Relaxed point defects in Nb5Si3 (P63/mcm)

Each is one defect in a periodic cell, named by the atoms that it adds and removes. Nearby atoms may have rearranged, and its site needn't be the most stable one. Unless it was free, the lattice is the bulk crystal's, which may come from another functional.

One interstitial N atom (NNb30Si18), relaxed in r2SCAN with the lattice free:
49
Lattice="7.5467 0 5.2572 -3.7733 6.5356 5.2573 -3.7733 -6.5356 5.2572" pbc="T T T"
Nb -0.902 -1.567 1.335
Nb 1.812 0 1.335
Nb -0.902 1.567 1.335
N 0.003 0 2.612
Nb 0.908 -1.567 3.888
Nb -1.807 0 3.888
Nb 0.908 1.567 3.888
Si -1.506 -2.613 4.005
Si 3.02 0 4.005
Si -1.506 2.613 4.005
Si -2.262 -3.923 6.475
Si 4.533 0 6.475
Si -2.262 3.923 6.475
Si 1.49 -2.576 6.582
Nb -0.932 -1.62 6.578
Si -2.971 0 6.582
Nb 1.873 0 6.578
Nb -0.932 1.62 6.578
Si 1.49 2.576 6.582
Nb -0.021 -4.371 7.869
Nb -3.77 -2.206 7.869
Nb 3.8 -2.165 7.869
Nb -3.77 2.206 7.869
Nb 3.8 2.164 7.869
Nb -0.021 4.371 7.869
Si 2.289 -3.96 9.155
Si -1.484 -2.576 9.186
Nb 0.947 -1.636 9.198
Si -4.57 0 9.155
Nb -1.886 0 9.198
Si 2.977 0 9.186
Nb 0.947 1.636 9.198
Si -1.484 2.576 9.186
Si 2.289 3.96 9.155
Nb 0.003 -4.333 10.497
Nb -3.75 -2.167 10.497
Nb 3.755 -2.167 10.497
Nb -3.75 2.166 10.497
Nb 3.755 2.166 10.497
Nb 0.003 4.333 10.497
Si 1.49 -2.576 11.809
Nb -0.942 -1.636 11.797
Si -2.972 0 11.809
Nb 1.892 0 11.797
Nb -0.942 1.636 11.797
Si 1.49 2.576 11.809
Nb 0.938 -1.62 14.417
Nb -1.868 0 14.417
Nb 0.938 1.62 14.417

One interstitial C atom (CNb40Si24), relaxed in r2SCAN with the lattice free:
65
Lattice="-7.5761 0 -5.3051 7.5095 0 -5.2095 0 -13.0968 0" pbc="T T T"
Nb -1.003 -11.479 -9.274
Nb -1.003 -1.648 -9.274
Si 1.42 -10.524 -9.201
Si 0.749 -6.564 -9.207
Si 1.42 -2.603 -9.201
Nb 1.791 -0.015 -9.09
Nb -0.057 -8.74 -7.904
Nb -0.057 -4.388 -7.904
Si 2.222 -9.174 -6.652
Si 2.222 -3.953 -6.652
Nb -1.904 -0.015 -6.717
Si -1.533 -10.524 -6.606
Si -5.31 -9.142 -6.627
Nb -2.892 -8.196 -6.575
Si -0.863 -6.564 -6.6
Nb -2.892 -4.932 -6.575
Si -5.31 -3.985 -6.627
Si -1.533 -2.603 -6.606
Nb 0.889 -11.479 -6.534
Nb 4.632 -8.141 -6.531
Nb 1.901 -6.564 -6.545
Nb 4.632 -4.986 -6.531
Nb 0.889 -1.648 -6.534
Si -4.626 -0.015 -6.547
Si 2.924 -0.015 -6.491
Nb -3.811 -10.914 -5.299
Nb 3.731 -10.895 -5.251
Nb -0.022 -8.732 -5.276
C 3.731 -6.564 -5.251
Nb -0.022 -4.395 -5.276
Nb -3.811 -2.213 -5.299
Nb 3.731 -2.232 -5.251
Si -2.997 -0.015 -4.051
Nb -0.973 -11.468 -4.002
Si -2.313 -9.142 -3.97
Nb -4.731 -8.196 -4.023
Nb 2.83 -8.141 -3.971
Nb -1.93 -6.564 -3.951
Nb 5.562 -6.564 -3.957
Nb 2.83 -4.986 -3.971
Nb -4.731 -4.932 -4.023
Si -2.313 -3.985 -3.97
Nb -0.973 -1.659 -4.002
Si 4.539 -0.015 -4.011
Si 1.458 -10.531 -3.932
Si 5.24 -9.174 -3.85
Si 0.725 -6.564 -3.897
Si 5.24 -3.953 -3.85
Si 1.458 -2.596 -3.932
Nb 1.825 -0.015 -3.84
Nb -3.791 -10.961 -2.675
Nb -3.791 -2.166 -2.675
Nb 3.745 -10.961 -2.617
Nb -0.023 -8.765 -2.646
Nb -0.023 -4.362 -2.646
Nb 3.745 -2.166 -2.617
Nb -1.871 -0.015 -1.453
Si -1.505 -10.531 -1.361
Si -0.771 -6.564 -1.395
Si -1.505 -2.596 -1.361
Nb 0.926 -11.468 -1.29
Nb 1.884 -6.564 -1.341
Nb 0.926 -1.659 -1.29
Nb -0.025 -8.732 -0.017
Nb -0.025 -4.395 -0.017

One interstitial B atom (BNb40Si24), relaxed in r2SCAN with the lattice free:
65
Lattice="-7.5853 0 -5.3249 7.497 0 -5.1979 0 -13.1193 0" pbc="T T T"
Si 0.725 -6.559 -9.299
Nb -1.009 -11.504 -9.217
Nb -1.009 -1.615 -9.217
Nb 1.775 0 -9.19
Si 1.415 -10.517 -9.133
Nb -2.002 -6.559 -9.095
Si 1.415 -2.601 -9.133
Nb -0.066 -8.706 -7.893
Nb -0.066 -4.413 -7.893
Nb 1.878 -6.559 -6.703
Si -1.546 -10.531 -6.605
Si 2.232 -9.152 -6.576
Si -5.308 -9.138 -6.646
Nb -2.881 -8.204 -6.557
Nb -2.881 -4.915 -6.557
Si -5.308 -3.981 -6.646
Si 2.232 -3.966 -6.576
Si -1.546 -2.588 -6.605
Si -4.589 0 -6.647
Nb -1.925 0 -6.649
Si 2.896 0 -6.55
Nb 0.87 -11.48 -6.515
Nb 4.656 -8.201 -6.492
Si -0.857 -6.559 -6.503
Nb 4.656 -4.917 -6.492
Nb 0.87 -1.638 -6.515
Nb -3.83 -10.945 -5.295
Nb -0.042 -8.762 -5.265
Nb -0.042 -4.357 -5.265
Nb -3.83 -2.174 -5.295
Nb 3.746 -10.945 -5.236
Nb 3.746 -2.174 -5.236
Nb -0.954 -11.48 -4.016
Si -2.316 -9.152 -3.955
Nb -4.74 -8.201 -4.039
Nb 2.797 -8.204 -3.974
Si 0.773 -6.559 -4.028
Nb -4.74 -4.917 -4.039
Nb 2.797 -4.915 -3.974
Si -2.316 -3.966 -3.955
Nb -0.954 -1.638 -4.016
Si -2.98 0 -3.981
Si 1.462 -10.531 -3.926
Si 5.224 -9.138 -3.885
Si 5.224 -3.981 -3.885
Si 1.462 -2.588 -3.926
Nb 1.841 0 -3.882
Si 4.505 0 -3.884
Nb -1.962 -6.559 -3.828
Nb -3.79 -10.94 -2.667
Nb -3.79 -2.179 -2.667
Nb 3.751 -10.917 -2.603
Nb -0.018 -8.706 -2.638
Nb -0.018 -4.413 -2.638
Nb 3.751 -2.202 -2.603
Si -1.499 -10.517 -1.398
Nb 1.918 -6.559 -1.435
Si -1.499 -2.601 -1.398
Nb 0.925 -11.504 -1.314
Nb 0.925 -1.615 -1.314
Nb -1.858 0 -1.341
Si -0.809 -6.559 -1.232
Nb 0.002 -8.781 -0.004
Nb 0.002 -4.337 -0.004
B 0.002 0 -0.004

One interstitial P atom (Nb40PSi24), relaxed in r2SCAN with the lattice free:
65
Lattice="-7.5438 0 -5.2323 7.6007 0 -5.3141 0 -13.1339 0" pbc="T T T"
Nb -0.921 -11.426 -9.309
Si 1.561 -10.501 -9.314
Si 1.561 -2.617 -9.314
Nb -0.921 -1.692 -9.309
Si 0.866 -6.559 -9.169
P 0.049 -13.126 -7.918
Nb -3.708 -10.943 -7.896
Nb 3.807 -10.943 -7.94
Nb 0.049 -8.776 -7.918
Nb 0.049 -4.342 -7.918
Nb -3.708 -2.175 -7.896
Nb 3.807 -2.175 -7.94
Nb 4.783 -8.192 -6.661
Si -0.767 -6.559 -6.668
Nb 4.783 -4.926 -6.661
Si -4.596 -13.126 -6.605
Si -5.234 -9.15 -6.564
Si 2.355 -9.103 -6.595
Nb -2.803 -8.192 -6.616
Nb -2.803 -4.926 -6.616
Si -5.234 -3.967 -6.564
Si 2.355 -4.015 -6.595
Nb -1.909 -13.126 -6.514
Si 3.074 -13.126 -6.548
Nb 1.02 -11.426 -6.528
Si -1.462 -10.501 -6.523
Nb -5.616 -6.559 -6.466
Nb 1.934 -6.559 -6.522
Si -1.462 -2.617 -6.523
Nb 1.02 -1.692 -6.528
Nb -3.751 -10.945 -5.261
Nb 3.821 -10.9 -5.302
Nb 0.044 -8.712 -5.277
Nb 0.044 -4.405 -5.277
Nb -3.751 -2.172 -5.261
Nb 3.821 -2.218 -5.302
Si 4.569 -13.126 -4.056
Nb -1.886 -6.559 -4.056
Nb 5.709 -6.559 -4.083
Nb -5.593 -13.126 -4.009
Nb 1.905 -13.126 -3.992
Si -2.267 -9.15 -3.959
Si 5.288 -9.103 -4.009
Si -2.267 -3.967 -3.959
Si 5.288 -4.015 -4.009
Si -2.906 -13.126 -3.918
Nb -0.894 -11.474 -3.939
Si 1.534 -10.523 -3.946
Nb -4.699 -8.192 -3.907
Nb 2.86 -8.192 -3.943
Si 0.835 -6.559 -3.901
Nb -4.699 -4.926 -3.907
Nb 2.86 -4.926 -3.943
Si 1.534 -2.595 -3.946
Nb -0.894 -1.644 -3.939
Nb 0.021 -8.75 -2.645
Nb 0.021 -4.368 -2.645
Nb 0.936 -11.474 -1.352
Si -0.793 -6.559 -1.39
Nb 0.936 -1.644 -1.352
Nb -1.863 -13.126 -1.298
Si -1.492 -10.523 -1.345
Si -1.492 -2.595 -1.345
Nb -0.002 -8.712 -0.014
Nb -0.002 -4.405 -0.014

One interstitial F atom (FNb40Si24), relaxed in r2SCAN with the lattice free:
65
Lattice="-7.433 0 -5.1655 7.5902 0 -5.3911 0 -13.1683 0" pbc="T T T"
Si 1.575 -10.624 -9.298
Si 1.575 -2.574 -9.298
Nb -0.825 -11.551 -9.182
Nb -0.825 -1.648 -9.182
Si 0.831 -6.599 -9.116
Nb 3.839 -10.974 -7.987
Nb 3.839 -2.225 -7.987
Nb 0.092 -8.823 -7.918
Nb 0.092 -4.376 -7.918
Nb 1.018 -11.553 -6.672
Nb -2.703 -8.315 -6.737
Nb 4.769 -8.26 -6.717
Si -0.723 -6.599 -6.666
Nb -2.703 -4.884 -6.737
Nb 4.769 -4.938 -6.717
Nb 1.018 -1.646 -6.672
Si 3.05 -0.015 -6.747
Si -1.388 -10.615 -6.554
Si 2.345 -9.21 -6.579
Si 2.345 -3.989 -6.579
Si -1.388 -2.584 -6.554
Si -4.475 -0.015 -6.623
Si -5.153 -9.204 -6.524
Nb -5.553 -6.599 -6.473
Nb 2.021 -6.599 -6.524
Si -5.153 -3.995 -6.524
Nb 5.791 -0.015 -6.534
Nb -1.739 -0.015 -6.415
Nb 3.817 -11.036 -5.348
Nb 0.042 -8.771 -5.285
Nb 0.042 -4.428 -5.285
Nb 3.817 -2.163 -5.348
Nb -3.697 -11.018 -5.236
Nb -3.697 -2.18 -5.236
F -3.91 -6.599 -4.863
Nb 5.573 -6.599 -4.212
Nb 1.841 -0.015 -4.17
Si 5.289 -9.218 -4.103
Si 5.289 -3.981 -4.103
Si 1.522 -10.58 -4.026
Si 1.522 -2.619 -4.026
Nb -5.652 -0.015 -4.043
Nb -0.897 -11.524 -3.887
Si -2.238 -9.208 -3.937
Nb 2.879 -8.254 -3.939
Nb -1.815 -6.599 -3.941
Si 0.861 -6.599 -3.944
Nb 2.879 -4.945 -3.939
Si -2.238 -3.991 -3.937
Nb -0.897 -1.675 -3.887
Si 4.584 -0.015 -3.944
Nb -4.712 -8.317 -3.764
Nb -4.712 -4.882 -3.764
Si -2.92 -0.015 -3.845
Nb 3.783 -10.978 -2.707
Nb 3.783 -2.221 -2.707
Nb 0.026 -8.782 -2.648
Nb 0.026 -4.417 -2.648
Nb 0.938 -11.525 -1.418
Si -0.809 -6.599 -1.37
Nb 0.938 -1.674 -1.417
Si -1.48 -10.579 -1.285
Si -1.48 -2.62 -1.285
Nb -0.001 -8.771 -0.008
Nb -0.001 -4.428 -0.008
